Relaxed crystal structures

Sr2Mg3Cd (R-3m), relaxed in r2SCAN:
{"group": "R-3m", "cell": {"a": 6.333, "c": 15.617}, "sites": [["Sr", "6c", 0, 0, 0.374], ["Mg", "9d", 0.5, 0, 0.5], ["Cd", "3a", 0, 0, 0]]}

SrMg2Si2 (I4/mmm), relaxed in r2SCAN:
{"group": "I4/mmm", "cell": {"a": 4.496, "c": 11.155}, "sites": [["Sr", "2a", 0, 0, 0], ["Mg", "4d", 0, 0.5, 0.25], ["Si", "4e", 0, 0, 0.3905]]}

SrMg3Si (P4/nmm), relaxed in r2SCAN:
{"group": "P4/nmm", "origin": 2, "cell": {"a": 4.419, "c": 12.658}, "sites": [["Sr", "2c", 0.25, 0.25, 0.5994], ["Mg", "4f", 0.75, 0.25, 0.1892], ["Mg", "2c", 0.25, 0.25, -0.0068], ["Si", "2c", 0.25, 0.25, 0.3257]]}

SrMg4Si (Cmcm), relaxed in r2SCAN:
{"group": "Cmcm", "cell": {"a": 4.428, "b": 29.646, "c": 4.456}, "sites": [["Sr", "4c", 0, 0.2923, 0.25], ["Mg", "4c", 0, 0.0375, 0.25], ["Mg", "4c", 0, 0.4597, 0.25], ["Mg", "4c", 0, 0.8824, 0.25], ["Mg", "4c", 0, 0.618, 0.25], ["Si", "4c", 0, 0.1757, 0.25]]}

SrMg4Ge (Cmcm), relaxed in r2SCAN:
{"group": "Cmcm", "cell": {"a": 4.451, "b": 29.591, "c": 4.477}, "sites": [["Sr", "4c", 0, 0.2927, 0.25], ["Mg", "4c", 0, 0.0369, 0.25], ["Mg", "4c", 0, 0.4603, 0.25], ["Mg", "4c", 0, 0.8834, 0.25], ["Mg", "4c", 0, 0.617, 0.25], ["Ge", "4c", 0, 0.176, 0.25]]}

SrMg4Sb (Cmcm), relaxed in PBEsol:
{"group": "Cmcm", "cell": {"a": 4.509, "b": 30.077, "c": 4.585}, "sites": [["Sr", "4c", 0, 0.2944, 0.25], ["Mg", "4c", 0, 0.0355, 0.25], ["Mg", "4c", 0, 0.4621, 0.25], ["Mg", "4c", 0, 0.8905, 0.25], ["Mg", "4c", 0, 0.61, 0.25], ["Sb", "4c", 0, 0.1806, 0.25]]}

SrMg4Ga (Cmcm), relaxed in r2SCAN:
{"group": "Cmcm", "cell": {"a": 4.674, "b": 27.571, "c": 4.672}, "sites": [["Sr", "4c", 0, 0.2945, 0.25], ["Mg", "4c", 0, 0.0377, 0.25], ["Mg", "4c", 0, 0.4632, 0.25], ["Mg", "4c", 0, 0.8876, 0.25], ["Mg", "4c", 0, 0.6125, 0.25], ["Ga", "4c", 0, 0.1698, 0.25]]}

SrMg2Ga2 (I4/mmm), relaxed in PBEsol:
{"group": "I4/mmm", "cell": {"a": 4.511, "c": 11.573}, "sites": [["Sr", "2a", 0, 0, 0], ["Mg", "4d", 0, 0.5, 0.25], ["Ga", "4e", 0, 0, 0.393]]}

SrMg2Al2 (I4/mmm), relaxed in r2SCAN:
{"group": "I4/mmm", "cell": {"a": 4.617, "c": 12.087}, "sites": [["Sr", "2a", 0, 0, 0], ["Mg", "4d", 0, 0.5, 0.25], ["Al", "4e", 0, 0, 0.3931]]}

Sr2Mg3Ga5 (C222), relaxed in r2SCAN:
{"group": "C222", "cell": {"a": 6.305, "b": 11.53, "c": 6.318}, "sites": [["Sr", "4k", 0.25, 0.25, 0.2469], ["Mg", "2b", 0, 0.5, 0], ["Mg", "2c", 0.5, 0, 0.5], ["Mg", "2d", 0, 0, 0.5], ["Ga", "2a", 0, 0, 0], ["Ga", "8l", 0.2474, 0.1407, 0.7566]]}

SrMg2In2 (I4/mmm), relaxed in PBEsol:
{"group": "I4/mmm", "cell": {"a": 4.63, "c": 12.788}, "sites": [["Sr", "2a", 0, 0, 0], ["Mg", "4d", 0, 0.5, 0.25], ["In", "4e", 0, 0, 0.3901]]}

SrMg2Zn2 (I4/mmm), relaxed in PBEsol:
{"group": "I4/mmm", "cell": {"a": 4.361, "c": 12.299}, "sites": [["Sr", "2a", 0, 0, 0], ["Mg", "4d", 0, 0.5, 0.25], ["Zn", "4e", 0, 0, 0.3972]]}

SrMg3Zn (P4/nmm), relaxed in PBEsol:
{"group": "P4/nmm", "origin": 2, "cell": {"a": 4.541, "c": 12.285}, "sites": [["Sr", "2c", 0.25, 0.25, 0.6022], ["Mg", "4f", 0.75, 0.25, 0.1766], ["Mg", "2c", 0.25, 0.25, -0.0003], ["Zn", "2c", 0.25, 0.25, 0.316]]}

SrMg4Zn (Cmcm), relaxed in r2SCAN:
{"group": "Cmcm", "cell": {"a": 4.611, "b": 28.706, "c": 4.586}, "sites": [["Sr", "4c", 0, 0.2945, 0.25], ["Mg", "4c", 0, 0.037, 0.25], ["Mg", "4c", 0, 0.4633, 0.25], ["Mg", "4c", 0, 0.8888, 0.25], ["Mg", "4c", 0, 0.6111, 0.25], ["Zn", "4c", 0, 0.1704, 0.25]]}
